Relaxed structures: Fm-3m Co2FeGa(110) on P4mm BaTiO3(110)

1 cell of Co2FeGa(110) on 1 of BaTiO3(110), with [1-10] along [001]; the film is strained by +1.0% and −0.5% in the plane and −0.3% along its normal. The learned potential PET-MAD placed the film on the substrate, for up to three pairs of terminations. DFT then relaxed up to 6 Å on each side of the interface, with the rest of the substrate held and the rest of the film rigid, and the same atoms of each slab alone.

The interface (7 Ba, 12 Co, 6 Fe, 6 Ga, 21 O and 7 Ti atoms), relaxed in r2SCAN+rVV10:
59
Lattice="4.0379 0 0 0 5.6231 0 0 0 44.8" pbc="T T F"
O 1.973 1.396 6.84
Ba 4.036 5.618 7.861
O 3.964 2.929 8.023
Ti 2.059 2.592 8.104
O 1.956 4.353 9.346
O 1.985 1.456 9.51
Ti 2.103 5.542 10.816
O 3.947 5.612 10.814
Ba 0.016 2.79 10.86
O 1.974 1.406 12.242
O 1.974 4.217 12.242
Ba 0.013 0 13.648
Ti 2.087 2.812 13.648
O 3.953 2.812 13.648
O 1.974 1.406 15.054
O 1.974 4.217 15.054
Ti 2.087 0 16.459
O 3.953 0 16.459
Ba 0.013 2.812 16.459
O 1.974 1.406 17.865
O 1.974 4.217 17.865
Ba 0.013 0 19.271
Ti 2.087 2.812 19.271
O 3.953 2.812 19.271
O 1.968 1.426 20.668
O 1.978 4.235 20.718
O 3.943 0.034 22.105
Ba 0.011 2.837 22.058
Ti 2.095 5.608 22.077
O 1.976 1.516 23.413
O 1.949 4.378 23.59
Ti 2.083 2.727 24.782
O 3.942 2.928 24.854
Ba 4.026 0.04 25
O 1.952 1.458 26.085
Fe 1.935 1.491 27.972
Co 3.956 2.933 28.036
Ga 1.938 4.328 27.984
Co 3.956 0.065 28.164
Co 1.935 0.116 30.017
Co 1.936 2.902 29.998
Ga 3.954 1.527 30.055
Fe 3.955 4.305 30.054
Co 3.955 0.097 32.042
Fe 1.936 1.504 32.035
Ga 1.936 4.316 32.02
Co 3.955 2.911 32.053
Co 1.938 0.098 34.04
Ga 3.957 1.503 34.04
Co 1.938 2.909 34.04
Fe 3.957 4.315 34.04
Co 3.957 0.098 36.034
Fe 1.938 1.503 36.034
Co 3.957 2.909 36.034
Ga 1.938 4.315 36.034
Co 1.938 0.098 38.027
Ga 3.957 1.503 38.027
Co 1.938 2.909 38.027
Fe 3.957 4.315 38.027

The strained slab of Fm-3m Co2FeGa(110) alone (12 Co, 6 Fe and 6 Ga atoms), relaxed in r2SCAN+rVV10:
24
Lattice="4.0379 0 0 0 5.6231 0 0 0 23.04" pbc="T T F"
Ga 1.938 4.315 6.419
Co 3.957 0.084 6.526
Co 3.957 2.923 6.526
Fe 1.938 1.504 6.587
Co 1.938 0.094 8.496
Ga 3.957 1.504 8.528
Co 1.938 2.913 8.496
Fe 3.957 4.315 8.506
Co 3.957 0.093 10.513
Fe 1.938 1.504 10.516
Co 3.957 2.914 10.513
Ga 1.938 4.315 10.513
Co 1.938 0.098 12.517
Ga 3.957 1.504 12.517
Co 1.938 2.909 12.517
Fe 3.957 4.315 12.517
Co 3.957 0.098 14.51
Fe 1.938 1.504 14.51
Co 3.957 2.909 14.51
Ga 1.938 4.315 14.51
Co 1.938 0.098 16.503
Ga 3.957 1.504 16.503
Co 1.938 2.909 16.503
Fe 3.957 4.315 16.503
